Relaxed point defects in RhCuSb2Mg2 (P-4m2)

Each is one defect in a periodic cell, named by the atoms that it adds and removes. Nearby atoms may have rearranged, and its site needn't be the most stable one. Unless it was free, the lattice is the bulk crystal's, which may come from another functional.

One Cu vacancy (Cu7Mg16Rh8Sb16), relaxed in r2SCAN:
47
Lattice="0 8.7291 -6.2286 8.7291 0 -6.2286 0 -8.7291 -6.2286" pbc="T T T"
Cu 6.546 2.182 -15.547
Sb 6.555 -4.371 -13.999
Mg 4.365 -2.172 -13.998
Sb 2.182 -0.003 -13.997
Sb 6.539 0.006 -13.999
Mg 4.362 2.182 -13.996
Sb 6.539 4.359 -13.999
Rh 0.02 0.003 -12.439
Rh 4.345 0.003 -12.439
Rh 4.345 4.361 -12.439
Sb 8.661 -6.547 -10.911
Mg 6.536 -4.364 -10.916
Sb 4.359 -2.19 -10.915
Mg 6.557 0 -10.916
Sb 4.433 2.182 -10.911
Sb 8.726 2.182 -10.917
Mg 6.557 4.365 -10.916
Mg 2.182 0.168 -10.792
Mg 2.182 4.197 -10.792
Cu 2.182 -2.183 -9.367
Cu 6.547 -2.182 -9.343
Cu 6.548 2.182 -9.318
Cu 6.547 6.547 -9.343
Mg 0.168 2.182 -7.894
Mg 4.197 2.182 -7.894
Mg 0.003 -6.547 -7.768
Sb 2.182 -4.362 -7.768
Mg 0 -2.193 -7.77
Mg 4.365 -2.193 -7.77
Sb 2.182 -0.068 -7.775
Sb 6.555 0.006 -7.771
Sb 2.182 4.433 -7.775
Mg 0 6.557 -7.77
Rh 0.02 -4.368 -6.21
Rh 0.003 0.02 -6.247
Rh 4.361 0.02 -6.247
Rh 0.003 4.345 -6.247
Rh 4.361 4.345 -6.247
Sb 0.006 -2.175 -4.686
Sb 4.359 -2.175 -4.686
Mg 2.182 0.003 -4.689
Mg 6.536 0 -4.688
Sb 4.368 2.182 -4.689
Mg 2.182 4.362 -4.689
Sb 0.006 6.539 -4.686
Cu 2.182 -2.182 -3.139
Cu 2.182 2.182 -3.114
